Relaxed structures from a DFT study of these cases:
- MoCl5 adsorbed on bare amorphous HfO2
- the reaction MoCl5 → MoCl4* + Cl* on bare amorphous HfO2

They can include metastable forms and reference structures, such as a clean host or a free molecule. Learned potentials proposed many of the starting structures, and made any amorphous part.

A slab (Cl5H6Hf28MoO59, net moment 1 μB), relaxed in r2SCAN+rVV10 with the first 49 atoms held:
99
Lattice="11.0452 0 0 -0.3012 10.8186 0 0 0 30" pbc="T T F"
H 3.936 6.808 6
O 4.146 7.474 6.655
H 0.503 1.544 7.021
H 2.618 3.776 7.006
O 1.034 0.885 7.479
O 1.971 3.436 7.627
H 6.892 8.544 7.691
O 1.544 9.102 7.87
O 9.528 8.735 8.066
Hf 3.057 7.979 8.209
H 4.377 10.627 8.22
O 2.018 6.307 8.3
O 4.565 9.685 8.312
O 6.901 8.256 8.61
Hf -0.088 9.996 8.558
O 10.165 4.413 8.75
Hf 2.333 1.742 8.914
O 4.261 1.958 8.916
Hf 1.026 4.792 8.981
H 6.879 6.044 8.958
O 9.872 0.572 9.287
O 6.962 5.309 9.578
O 7.57 2.533 9.751
Hf 8.725 8.243 9.782
O 1.72 0.124 9.932
Hf 5.617 9.168 10.042
O 1.548 3.061 10.13
Hf 8.717 4.309 10.109
O 3.958 7.954 10.117
Hf 5.618 2.347 10.356
O 9.403 6.454 10.39
O 10.53 9.066 10.431
O 5.564 0.263 10.567
Hf 8.797 1.012 10.78
O 7.66 9.826 10.836
O 0.983 5.385 10.872
O 5.046 4.194 10.951
O 6.887 7.56 10.973
O 9.74 2.813 11.216
Hf 6.206 5.764 11.69
O 1.466 8.172 11.661
Hf 0.732 10.249 11.7
Hf -0.152 6.857 11.828
Hf 0.517 3.438 11.92
O 7.726 4.499 11.956
O 4.279 2.08 12.061
O 6.846 1.814 12.203
Hf 3.387 7.977 12.179
O 5.192 9.052 12.168
O 9.951 0.187 12.278
O 4.167 6.139 12.32
O 1.001 1.486 12.363
O 2.826 10.22 12.533
O 10.341 5.089 12.642
Hf 5.163 0.319 12.68
Hf 3.985 3.973 12.725
Hf 7.376 8.715 12.754
O 9.429 8.077 12.863
O 2.015 4.144 13.141
O 6.757 6.893 13.424
O 5.751 4.421 13.632
O 6.687 10.442 13.575
Hf 7.428 3.105 13.659
O 0.441 9.88 13.714
Hf 10.747 1.046 14.016
O 0.493 6.891 14.071
O -0.066 3.125 14.155
O 2.965 8.102 14.198
O 8.762 1.668 14.397
O 3.791 2.912 14.492
O 4.495 0.224 14.615
Hf 10.385 5.157 14.632
Hf 2.295 10.12 14.633
O 8.392 4.7 14.687
Hf 10.205 8.545 14.805
O 7.955 8.666 14.928
Hf 1.927 3.273 15
O 1.556 1.239 15.056
O 6.294 2.446 15.223
Hf 7.541 6.491 15.217
Hf 7.677 10.786 15.266
O 3.396 5.251 15.37
O 9.7 10.449 15.42
Hf 2.098 6.766 15.543
O 9.538 6.779 15.681
Hf 5.07 4.115 15.753
O 0.932 4.896 15.822
O 1.176 8.808 15.944
O 6.26 5.633 16.34
Hf 4.961 1.008 16.484
O 2.875 10.526 16.6
O 6.729 0.169 16.712
Cl 4.018 7.811 17.047
O 4.418 2.815 17.08
Mo 2.206 9.319 17.847
Cl 1.098 6.981 17.907
Cl 0.371 10.548 18.403
Cl 4.396 0.105 18.862
Cl 2.525 8.618 20.001

A slab (Cl5H6Hf28MoO59, net moment 1 μB), relaxed in r2SCAN+rVV10 with the first 49 atoms held:
99
Lattice="11.0452 0 0 -0.3012 10.8186 0 0 0 30" pbc="T T F"
H 3.936 6.808 6
O 4.146 7.474 6.655
H 0.503 1.544 7.021
H 2.618 3.776 7.006
O 1.034 0.885 7.479
O 1.971 3.436 7.627
H 6.892 8.544 7.691
O 1.544 9.102 7.87
O 9.528 8.735 8.066
Hf 3.057 7.979 8.209
H 4.377 10.627 8.22
O 2.018 6.307 8.3
O 4.565 9.685 8.312
O 6.901 8.256 8.61
Hf -0.088 9.996 8.558
O 10.165 4.413 8.75
Hf 2.333 1.742 8.914
O 4.261 1.958 8.916
Hf 1.026 4.792 8.981
H 6.879 6.044 8.958
O 9.872 0.572 9.287
O 6.962 5.309 9.578
O 7.57 2.533 9.751
Hf 8.725 8.243 9.782
O 1.72 0.124 9.932
Hf 5.617 9.168 10.042
O 1.548 3.061 10.13
Hf 8.717 4.309 10.109
O 3.958 7.954 10.117
Hf 5.618 2.347 10.356
O 9.403 6.454 10.39
O 10.53 9.066 10.431
O 5.564 0.263 10.567
Hf 8.797 1.012 10.78
O 7.66 9.826 10.836
O 0.983 5.385 10.872
O 5.046 4.194 10.951
O 6.887 7.56 10.973
O 9.74 2.813 11.216
Hf 6.206 5.764 11.69
O 1.466 8.172 11.661
Hf 0.732 10.249 11.7
Hf -0.152 6.857 11.828
Hf 0.517 3.438 11.92
O 7.726 4.499 11.956
O 4.279 2.08 12.061
O 6.846 1.814 12.203
Hf 3.387 7.977 12.179
O 5.192 9.052 12.168
O 9.979 0.187 12.277
O 4.159 6.146 12.304
O 1.025 1.496 12.383
O 10.301 5.041 12.61
O 2.837 10.205 12.616
Hf 5.137 0.306 12.7
Hf 3.968 3.974 12.713
O 9.437 8.087 12.776
Hf 7.38 8.722 12.752
O 1.998 4.147 13.149
O 6.78 6.896 13.447
Hf 7.457 3.157 13.61
O 5.74 4.445 13.592
O 6.651 10.452 13.594
O 0.483 9.912 13.711
O 0.452 6.825 13.935
Hf 10.785 1.052 14.024
O -0.047 3.117 14.202
O 3.007 8.09 14.224
O 8.771 1.676 14.342
O 3.786 2.911 14.479
Hf 10.316 5.13 14.6
O 4.44 0.25 14.706
O 8.345 4.744 14.685
Hf 10.235 8.547 14.749
Hf 2.279 10.062 14.74
O 8.06 8.715 14.837
Hf 1.94 3.295 15.022
O 1.609 1.213 15.142
O 6.282 2.563 15.183
O 3.378 5.301 15.243
Hf 7.757 10.785 15.238
Hf 7.495 6.621 15.304
Hf 1.981 6.784 15.394
O 9.765 10.477 15.424
O 9.53 6.79 15.645
Hf 5.041 4.263 15.705
O 0.902 4.955 15.819
O 0.989 8.58 15.807
Hf 5.204 1.267 16.311
O 6.347 5.538 16.407
Cl 5.592 8.456 16.379
O 6.981 0.53 16.706
O 3.06 9.844 16.786
O 4.414 2.934 17.029
Cl 2.745 6.899 17.823
Mo 3.744 9.122 18.237
Cl 4.915 0.463 18.82
Cl 5.278 8.1 19.591
Cl 2.117 9.442 19.77

A slab (Cl5H6Hf28MoO59, net moment 1 μB), relaxed in r2SCAN+rVV10 with the first 49 atoms held:
99
Lattice="11.0452 0 0 -0.3012 10.8186 0 0 0 30" pbc="T T F"
H 3.936 6.808 6
O 4.146 7.474 6.655
H 0.503 1.544 7.021
H 2.618 3.776 7.006
O 1.034 0.885 7.479
O 1.971 3.436 7.627
H 6.892 8.544 7.691
O 1.544 9.102 7.87
O 9.528 8.735 8.066
Hf 3.057 7.979 8.209
H 4.377 10.627 8.22
O 2.018 6.307 8.3
O 4.565 9.685 8.312
O 6.901 8.256 8.61
Hf -0.088 9.996 8.558
O 10.165 4.413 8.75
Hf 2.333 1.742 8.914
O 4.261 1.958 8.916
Hf 1.026 4.792 8.981
H 6.879 6.044 8.958
O 9.872 0.572 9.287
O 6.962 5.309 9.578
O 7.57 2.533 9.751
Hf 8.725 8.243 9.782
O 1.72 0.124 9.932
Hf 5.617 9.168 10.042
O 1.548 3.061 10.13
Hf 8.717 4.309 10.109
O 3.958 7.954 10.117
Hf 5.618 2.347 10.356
O 9.403 6.454 10.39
O 10.53 9.066 10.431
O 5.564 0.263 10.567
Hf 8.797 1.012 10.78
O 7.66 9.826 10.836
O 0.983 5.385 10.872
O 5.046 4.194 10.951
O 6.887 7.56 10.973
O 9.74 2.813 11.216
Hf 6.206 5.764 11.69
O 1.466 8.172 11.661
Hf 0.732 10.249 11.7
Hf -0.152 6.857 11.828
Hf 0.517 3.438 11.92
O 7.726 4.499 11.956
O 4.279 2.08 12.061
O 6.846 1.814 12.203
Hf 3.387 7.977 12.179
O 5.192 9.052 12.168
O 9.945 0.147 12.272
O 0.97 1.481 12.335
O 4.127 6.126 12.338
O 10.307 5.043 12.601
O 2.822 10.23 12.588
Hf 5.144 0.306 12.698
Hf 7.384 8.716 12.741
Hf 3.966 3.953 12.758
O 9.425 8.065 12.849
O 2.008 4.111 13.19
O 6.763 6.902 13.413
Hf 7.434 3.118 13.636
O 5.735 4.458 13.64
O 6.668 10.43 13.577
O 0.484 9.859 13.708
O 0.52 6.835 13.888
Hf 10.732 1.025 13.977
O -0.079 3.094 14.227
O 3.077 8.154 14.221
O 8.76 1.659 14.354
O 4.463 0.264 14.648
Hf 10.395 5.112 14.577
O 3.753 3.078 14.706
O 8.407 4.701 14.683
Hf 2.304 10.13 14.727
Hf 10.266 8.554 14.785
O 7.978 8.67 14.927
O 1.561 1.148 14.959
O 6.291 2.461 15.135
Hf 1.849 3.16 15.179
Hf 7.635 6.55 15.185
Hf 7.698 10.784 15.238
Hf 2.024 6.815 15.328
O 9.722 10.445 15.381
O 9.639 6.772 15.633
O 3.575 5.646 15.687
Hf 5.118 4.377 15.803
O 0.984 5.002 15.752
O 1.101 8.563 15.859
Hf 5.111 1.28 16.416
O 6.388 5.816 16.396
O 6.763 0.235 16.668
O 3.15 0.035 16.778
O 4.884 3.074 17.203
Cl 1.835 2.643 17.629
Cl -0.084 10.523 18.147
Mo 2.439 0.074 18.452
Cl 4.835 0.59 18.932
Cl 2.501 8.739 19.049
Cl 2.143 1.058 20.472

A slab (Cl5H6Hf28MoO59, net moment 1 μB), relaxed in r2SCAN+rVV10 with the first 49 atoms held:
99
Lattice="11.0452 0 0 -0.3012 10.8186 0 0 0 30" pbc="T T F"
H 3.936 6.808 6
O 4.146 7.474 6.655
H 0.503 1.544 7.021
H 2.618 3.776 7.006
O 1.034 0.885 7.479
O 1.971 3.436 7.627
H 6.892 8.544 7.691
O 1.544 9.102 7.87
O 9.528 8.735 8.066
Hf 3.057 7.979 8.209
H 4.377 10.627 8.22
O 2.018 6.307 8.3
O 4.565 9.685 8.312
O 6.901 8.256 8.61
Hf -0.088 9.996 8.558
O 10.165 4.413 8.75
Hf 2.333 1.742 8.914
O 4.261 1.958 8.916
Hf 1.026 4.792 8.981
H 6.879 6.044 8.958
O 9.872 0.572 9.287
O 6.962 5.309 9.578
O 7.57 2.533 9.751
Hf 8.725 8.243 9.782
O 1.72 0.124 9.932
Hf 5.617 9.168 10.042
O 1.548 3.061 10.13
Hf 8.717 4.309 10.109
O 3.958 7.954 10.117
Hf 5.618 2.347 10.356
O 9.403 6.454 10.39
O 10.53 9.066 10.431
O 5.564 0.263 10.567
Hf 8.797 1.012 10.78
O 7.66 9.826 10.836
O 0.983 5.385 10.872
O 5.046 4.194 10.951
O 6.887 7.56 10.973
O 9.74 2.813 11.216
Hf 6.206 5.764 11.69
O 1.466 8.172 11.661
Hf 0.732 10.249 11.7
Hf -0.152 6.857 11.828
Hf 0.517 3.438 11.92
O 7.726 4.499 11.956
O 4.279 2.08 12.061
O 6.846 1.814 12.203
Hf 3.387 7.977 12.179
O 5.192 9.052 12.168
O 9.932 0.166 12.281
O 0.973 1.475 12.347
O 4.159 6.137 12.291
O 10.321 5.032 12.612
O 2.828 10.214 12.583
Hf 5.119 0.3 12.702
Hf 7.382 8.73 12.737
Hf 3.999 3.973 12.778
O 9.41 8.066 12.828
O 2.036 4.01 13.171
O 6.774 6.906 13.405
Hf 7.52 3.152 13.577
O 5.797 4.447 13.588
O 6.646 10.445 13.598
O 0.468 9.897 13.685
O 0.497 6.827 13.913
Hf 10.751 1.036 14
O -0.056 3.103 14.23
O 3.08 8.135 14.232
O 8.758 1.655 14.36
Hf 10.431 5.143 14.603
O 4.427 0.231 14.715
O 3.854 2.871 14.675
O 8.426 4.738 14.677
Hf 2.266 10.046 14.695
Hf 10.288 8.539 14.78
O 7.961 8.678 14.927
O 1.579 1.168 15.035
O 3.504 5.367 15.01
Hf 1.932 3.193 15.093
O 6.392 2.651 15.187
Hf 7.649 6.587 15.175
Hf 7.71 10.775 15.249
O 9.727 10.445 15.388
Hf 2.119 6.77 15.457
Hf 5.148 4.461 15.691
O 9.64 6.784 15.67
O 1.018 4.956 15.791
O 1.033 8.605 15.762
Hf 5.162 1.487 16.232
O 6.309 5.934 16.345
O 6.745 0.368 16.635
O 2.588 10.385 16.881
O 4.775 3.225 17.118
Cl 3.004 7.038 17.644
Cl 1.891 2.633 17.791
Cl 0.064 0.073 18.285
Mo 2.341 0.324 18.304
Cl 4.582 0.929 18.868
Cl 2.1 9.849 20.154

A slab (Cl5H6Hf28MoO59, net moment 1 μB), relaxed in r2SCAN+rVV10 with the first 49 atoms held:
99
Lattice="11.0452 0 0 -0.3012 10.8186 0 0 0 30" pbc="T T F"
H 3.936 6.808 6
O 4.146 7.474 6.655
H 0.503 1.544 7.021
H 2.618 3.776 7.006
O 1.034 0.885 7.479
O 1.971 3.436 7.627
H 6.892 8.544 7.691
O 1.544 9.102 7.87
O 9.528 8.735 8.066
Hf 3.057 7.979 8.209
H 4.377 10.627 8.22
O 2.018 6.307 8.3
O 4.565 9.685 8.312
O 6.901 8.256 8.61
Hf -0.088 9.996 8.558
O 10.165 4.413 8.75
Hf 2.333 1.742 8.914
O 4.261 1.958 8.916
Hf 1.026 4.792 8.981
H 6.879 6.044 8.958
O 9.872 0.572 9.287
O 6.962 5.309 9.578
O 7.57 2.533 9.751
Hf 8.725 8.243 9.782
O 1.72 0.124 9.932
Hf 5.617 9.168 10.042
O 1.548 3.061 10.13
Hf 8.717 4.309 10.109
O 3.958 7.954 10.117
Hf 5.618 2.347 10.356
O 9.403 6.454 10.39
O 10.53 9.066 10.431
O 5.564 0.263 10.567
Hf 8.797 1.012 10.78
O 7.66 9.826 10.836
O 0.983 5.385 10.872
O 5.046 4.194 10.951
O 6.887 7.56 10.973
O 9.74 2.813 11.216
Hf 6.206 5.764 11.69
O 1.466 8.172 11.661
Hf 0.732 10.249 11.7
Hf -0.152 6.857 11.828
Hf 0.517 3.438 11.92
O 7.726 4.499 11.956
O 4.279 2.08 12.061
O 6.846 1.814 12.203
Hf 3.387 7.977 12.179
O 5.192 9.052 12.168
O 4.145 6.119 12.228
O 9.859 0.128 12.313
O 0.899 1.45 12.34
O 2.819 10.195 12.509
Hf 5.12 0.277 12.608
O 10.333 5.038 12.61
Hf 3.962 4.029 12.733
Hf 7.399 8.722 12.74
O 9.426 8.033 12.877
O 2.033 3.861 13.19
O 6.756 6.891 13.406
O 5.737 4.414 13.611
O 6.671 10.419 13.581
Hf 7.434 3.108 13.675
O 0.465 9.861 13.73
O 0.561 6.796 13.906
Hf 10.669 0.987 14
O 10.894 3.072 14.238
O 3.126 8.139 14.248
O 8.668 1.613 14.444
O 4.501 0.242 14.498
Hf 10.408 5.116 14.589
O 8.405 4.714 14.656
O 3.532 5.327 14.721
Hf 10.323 8.546 14.821
Hf 2.32 10.105 14.883
O 1.469 1.122 15.012
O 3.768 2.782 15.027
O 7.93 8.64 14.952
Hf 1.814 3.101 15.145
Hf 7.637 6.559 15.164
O 6.29 2.734 15.333
Hf 2.128 6.727 15.323
Hf 7.62 10.717 15.291
O 9.677 10.407 15.447
O 9.635 6.756 15.644
Hf 5.069 4.421 15.655
O 1.018 4.953 15.735
O 1.105 8.495 15.854
Hf 4.818 1.19 16.195
O 6.286 5.835 16.303
O 6.523 0.249 16.584
O 3.06 10.775 16.631
O 4.638 3.276 17.461
Cl 3.383 6.143 17.553
Cl 1.766 2.689 17.686
Mo 3.726 3.723 18.963
Cl 5.425 4.759 20.039
Cl 3.951 1.795 20.087
Cl 2.075 4.696 20.172

A slab (Cl5H6Hf28MoO59, net moment 1 μB), relaxed in r2SCAN+rVV10 with the first 49 atoms held:
99
Lattice="11.0452 0 0 -0.3012 10.8186 0 0 0 30" pbc="T T F"
H 3.936 6.808 6
O 4.146 7.474 6.655
H 0.503 1.544 7.021
H 2.618 3.776 7.006
O 1.034 0.885 7.479
O 1.971 3.436 7.627
H 6.892 8.544 7.691
O 1.544 9.102 7.87
O 9.528 8.735 8.066
Hf 3.057 7.979 8.209
H 4.377 10.627 8.22
O 2.018 6.307 8.3
O 4.565 9.685 8.312
O 6.901 8.256 8.61
Hf -0.088 9.996 8.558
O 10.165 4.413 8.75
Hf 2.333 1.742 8.914
O 4.261 1.958 8.916
Hf 1.026 4.792 8.981
H 6.879 6.044 8.958
O 9.872 0.572 9.287
O 6.962 5.309 9.578
O 7.57 2.533 9.751
Hf 8.725 8.243 9.782
O 1.72 0.124 9.932
Hf 5.617 9.168 10.042
O 1.548 3.061 10.13
Hf 8.717 4.309 10.109
O 3.958 7.954 10.117
Hf 5.618 2.347 10.356
O 9.403 6.454 10.39
O 10.53 9.066 10.431
O 5.564 0.263 10.567
Hf 8.797 1.012 10.78
O 7.66 9.826 10.836
O 0.983 5.385 10.872
O 5.046 4.194 10.951
O 6.887 7.56 10.973
O 9.74 2.813 11.216
Hf 6.206 5.764 11.69
O 1.466 8.172 11.661
Hf 0.732 10.249 11.7
Hf -0.152 6.857 11.828
Hf 0.517 3.438 11.92
O 7.726 4.499 11.956
O 4.279 2.08 12.061
O 6.846 1.814 12.203
Hf 3.387 7.977 12.179
O 5.192 9.052 12.168
O 9.876 0.212 12.342
O 4.176 6.151 12.254
O 0.957 1.478 12.398
O 2.787 10.185 12.536
Hf 5.162 0.297 12.642
O 10.328 5.033 12.624
Hf 3.943 4.002 12.698
Hf 7.404 8.729 12.749
O 9.449 8.096 12.78
O 1.988 4.029 13.174
O 6.82 6.884 13.435
O 5.728 4.464 13.616
O 6.654 10.422 13.642
Hf 7.401 3.168 13.679
O 0.455 9.934 13.71
O 0.453 6.847 13.948
Hf 10.712 1.062 14.052
O 3.009 8.151 14.21
O -0.087 3.095 14.31
O 3.856 2.868 14.422
O 4.334 0.314 14.507
O 8.632 1.646 14.498
Hf 10.381 5.121 14.609
O 8.377 4.73 14.668
Hf 2.258 10.046 14.684
O 3.424 5.457 14.82
Hf 10.261 8.548 14.766
O 8.078 8.689 14.832
Hf 1.992 3.259 15.131
O 1.654 1.21 15.177
Hf 7.569 6.589 15.274
O 6.181 2.774 15.413
O 9.738 10.473 15.421
Hf 7.685 10.69 15.354
Hf 2.03 6.807 15.454
Hf 4.917 4.519 15.668
O 9.574 6.775 15.664
O 0.991 4.97 15.795
O 1.046 8.649 15.807
Hf 4.67 1.611 15.994
Cl 5.406 8.185 15.981
O 6.28 0.352 16.352
O 6.37 5.576 16.414
O 3.61 3.255 16.716
O 3.522 10.214 16.785
Mo 5.076 9.922 17.584
Cl 2.872 6.688 17.691
Cl 7.701 9.674 17.828
Cl 5.013 1.217 18.701
Cl 5.057 8.724 19.485

A slab (Cl5H6Hf28MoO59, net moment 1 μB), relaxed in r2SCAN+rVV10 with the first 49 atoms held:
99
Lattice="11.0452 0 0 -0.3012 10.8186 0 0 0 30" pbc="T T F"
H 3.936 6.808 6
O 4.146 7.474 6.655
H 0.503 1.544 7.021
H 2.618 3.776 7.005
O 1.034 0.885 7.479
O 1.971 3.436 7.627
H 6.892 8.544 7.691
O 1.544 9.102 7.87
O 9.528 8.735 8.066
Hf 3.057 7.979 8.209
H 4.377 10.627 8.22
O 2.018 6.307 8.3
O 4.565 9.685 8.312
O 6.901 8.256 8.61
Hf -0.088 9.996 8.558
O 10.165 4.413 8.75
Hf 2.333 1.742 8.914
O 4.261 1.958 8.916
Hf 1.026 4.792 8.981
H 6.879 6.044 8.958
O 9.872 0.572 9.287
O 6.962 5.309 9.578
O 7.57 2.533 9.751
Hf 8.725 8.243 9.782
O 1.72 0.124 9.932
Hf 5.617 9.168 10.042
O 1.548 3.061 10.13
Hf 8.717 4.309 10.109
O 3.958 7.954 10.117
Hf 5.618 2.347 10.356
O 9.403 6.454 10.39
O 10.53 9.066 10.431
O 5.564 0.263 10.567
Hf 8.797 1.012 10.78
O 7.66 9.826 10.836
O 0.983 5.385 10.872
O 5.046 4.194 10.951
O 6.887 7.56 10.973
O 9.74 2.813 11.216
Hf 6.206 5.764 11.69
O 1.466 8.172 11.661
Hf 0.732 10.249 11.7
Hf -0.152 6.857 11.828
Hf 0.517 3.438 11.92
O 7.726 4.499 11.956
O 4.279 2.08 12.061
O 6.846 1.814 12.203
Hf 3.387 7.977 12.179
O 5.192 9.052 12.168
O 9.918 0.173 12.292
O 4.163 6.134 12.3
O 0.963 1.474 12.353
O 10.329 5.039 12.617
O 2.801 10.209 12.572
Hf 5.143 0.299 12.677
Hf 7.393 8.725 12.745
Hf 4.004 3.971 12.792
O 9.41 8.071 12.84
O 2.04 4.014 13.162
O 6.775 6.903 13.41
Hf 7.517 3.149 13.588
O 5.794 4.438 13.622
O 6.663 10.446 13.598
O 0.451 9.887 13.681
O 0.488 6.867 13.925
Hf 10.743 1.033 14.009
O -0.052 3.102 14.246
O 3.093 8.126 14.218
O 8.754 1.648 14.381
O 4.434 0.154 14.643
Hf 10.432 5.16 14.604
O 3.848 2.821 14.689
O 8.428 4.732 14.68
Hf 2.256 10.071 14.669
Hf 10.299 8.54 14.803
O 7.955 8.671 14.94
O 1.592 1.135 15.028
O 3.507 5.302 15.042
Hf 1.922 3.196 15.113
O 6.378 2.608 15.171
Hf 7.628 6.562 15.186
Hf 7.698 10.763 15.269
Hf 2.157 6.774 15.446
O 9.723 10.443 15.414
Hf 5.133 4.363 15.749
O 9.624 6.787 15.677
O 1.022 5.013 15.751
O 1.093 8.67 15.788
Hf 5.107 1.396 16.161
O 6.304 5.849 16.352
O 6.68 0.297 16.642
O 3.364 0.323 17.134
O 4.758 3.059 17.17
Cl 1.587 2.86 17.636
Cl 3.114 7.035 17.596
Cl 0.187 0.077 18.463
Mo 2.377 0.636 18.545
Cl 2.524 9.601 19.758
Cl 3.215 1.925 20.184
